Relaxed point defects in Li2La3Al9 (Immm)

Each is one defect in a periodic cell, named by the atoms that it adds and removes. Nearby atoms may have rearranged, and its site needn't be the most stable one. Unless it was free, the lattice is the bulk crystal's, which may come from another functional.

One Li vacancy (Al36La12Li7), relaxed in r2SCAN:
55
Lattice="-6.804 4.8864 6.7241 -6.804 4.8864 -6.7241 -18.1439 0 0" pbc="T T T"
Al -6.805 3.592 -4.552
Al -24.943 6.26 -4.602
Al -20.401 3.554 -4.524
Al -15.872 3.554 -4.523
Al -11.341 3.555 -4.538
Al -20.377 6.2 -4.51
Al -15.888 6.203 -4.513
Al -11.353 6.212 -4.543
La -22.687 4.894 -2.597
La -13.604 4.885 -2.58
La -9.064 4.9 -2.6
La -18.135 4.805 -2.492
Al -11.329 2.695 -1.874
Al -6.817 2.7 -1.874
Al -24.94 7.07 -1.878
Al -15.87 7.074 -1.851
Al -11.338 7.082 -1.874
Al -20.437 2.697 -1.83
Al -15.841 2.685 -1.826
Al -20.406 7.066 -1.85
La -6.815 0.001 0
Li -13.571 2.934 0
Li -9.077 2.95 0
Li -4.558 2.963 0
Al -20.435 4.913 0
Al -15.847 4.911 0
Al -11.331 4.895 0
Al -6.807 4.886 0
Li -27.204 6.817 0
Li -22.688 6.827 0
Li -18.142 6.835 0
Li -13.595 6.831 0
La -29.452 9.763 0
La -24.935 9.766 0
La -15.894 9.772 0
Al -20.437 2.697 1.83
Al -15.841 2.685 1.826
Al -20.406 7.066 1.85
Al -11.329 2.695 1.874
Al -6.817 2.7 1.874
Al -24.94 7.07 1.878
Al -15.87 7.074 1.851
Al -11.338 7.082 1.874
La -18.135 4.805 2.492
La -22.687 4.894 2.597
La -13.604 4.885 2.58
La -9.064 4.9 2.6
Al -20.401 3.554 4.524
Al -15.872 3.554 4.523
Al -11.341 3.555 4.538
Al -20.377 6.2 4.51
Al -15.888 6.203 4.513
Al -11.353 6.212 4.543
Al -6.805 3.592 4.552
Al -24.943 6.26 4.602

One La vacancy (Al36La11Li8), relaxed in r2SCAN:
55
Lattice="-6.804 4.8864 6.7241 -6.804 4.8864 -6.7241 -18.1439 0 0" pbc="T T T"
La -22.68 4.886 -6.713
Al -15.876 3.536 -4.586
Al -11.339 3.56 -4.558
Al -15.876 6.213 -4.558
Al -11.34 6.236 -4.586
Al -20.444 3.555 -4.525
Al -6.766 3.575 -4.513
Al -24.916 6.218 -4.525
Al -20.45 6.198 -4.513
La -18.145 4.882 -2.605
La -13.608 4.886 -2.608
La -9.071 4.89 -2.605
Al -20.459 2.75 -1.916
Al -15.882 2.699 -1.9
Al -11.339 2.715 -1.861
Al -6.756 2.758 -1.907
Al -24.901 7.023 -1.916
Al -20.459 7.015 -1.907
Al -15.877 7.058 -1.861
Al -11.334 7.074 -1.9
Li -4.533 3.115 -0.113
Li -22.683 6.658 -0.113
La -2.259 0.025 -0.006
Li -18.152 2.969 0.001
Li -13.613 2.963 0.016
Li -9.062 2.986 -0.001
Al -20.369 4.883 0.001
Al -15.865 4.877 0.014
Al -11.351 4.896 0.014
Al -6.847 4.889 0.001
Li -27.208 6.804 0.001
Li -18.154 6.786 -0.001
Li -13.603 6.81 0.016
La -24.957 9.747 -0.006
Al -20.403 2.719 1.866
Al -15.873 2.717 1.914
Al -11.359 2.685 1.864
Al -6.806 2.721 1.863
Al -24.957 7.054 1.866
Al -20.41 7.052 1.863
Al -15.857 7.088 1.864
Al -11.343 7.056 1.914
La -22.68 4.886 2.621
La -18.119 4.886 2.618
La -13.608 4.886 2.615
La -9.097 4.887 2.618
Al -11.362 3.528 4.556
Al -20.387 3.558 4.551
Al -15.874 3.593 4.58
Al -6.812 3.553 4.554
Al -24.973 6.215 4.551
Al -20.404 6.22 4.554
Al -15.854 6.245 4.556
Al -11.342 6.18 4.58
La -13.608 4.886 6.7

One Al vacancy (Al35La12Li8), relaxed in r2SCAN:
55
Lattice="-6.804 4.8864 6.7241 -6.804 4.8864 -6.7241 -18.1439 0 0" pbc="T T T"
Al -15.867 3.557 -4.611
Al -15.885 6.216 -4.611
Al -20.404 3.533 -4.531
Al -11.355 3.588 -4.536
Al -6.805 3.568 -4.525
Al -24.947 6.204 -4.525
Al -20.397 6.185 -4.536
Al -11.347 6.24 -4.531
La -22.67 4.837 -2.568
La -18.133 4.868 -2.617
La -13.619 4.905 -2.617
La -9.082 4.935 -2.568
Al -15.866 2.631 -2.044
Al -15.886 7.142 -2.044
Al -11.344 2.71 -1.885
Al -6.834 2.706 -1.854
Al -24.918 7.067 -1.854
Al -20.408 7.063 -1.885
Al -20.4 2.687 -1.822
Al -11.351 7.086 -1.822
La -11.354 0.006 0
La -15.876 0.078 0
Li -18.108 2.919 0
Li -13.629 2.935 0
Li -9.096 3.017 0
Li -4.52 2.969 0
Al -20.285 4.875 0
Al -11.467 4.897 0
Al -6.804 4.886 0
Li -27.232 6.803 0
Li -22.656 6.756 0
Li -18.122 6.838 0
Li -13.644 6.854 0
La -15.876 9.695 0
La -20.398 9.767 0
Al -20.4 2.687 1.822
Al -11.351 7.086 1.822
Al -11.344 2.71 1.885
Al -6.834 2.706 1.854
Al -24.918 7.067 1.854
Al -20.408 7.063 1.885
Al -15.866 2.631 2.044
Al -15.886 7.142 2.044
La -22.67 4.837 2.568
La -18.133 4.868 2.617
La -13.619 4.905 2.617
La -9.082 4.935 2.568
Al -20.404 3.533 4.531
Al -11.355 3.588 4.536
Al -6.805 3.568 4.525
Al -24.947 6.204 4.525
Al -20.397 6.185 4.536
Al -11.347 6.24 4.531
Al -15.867 3.557 4.611
Al -15.885 6.216 4.611
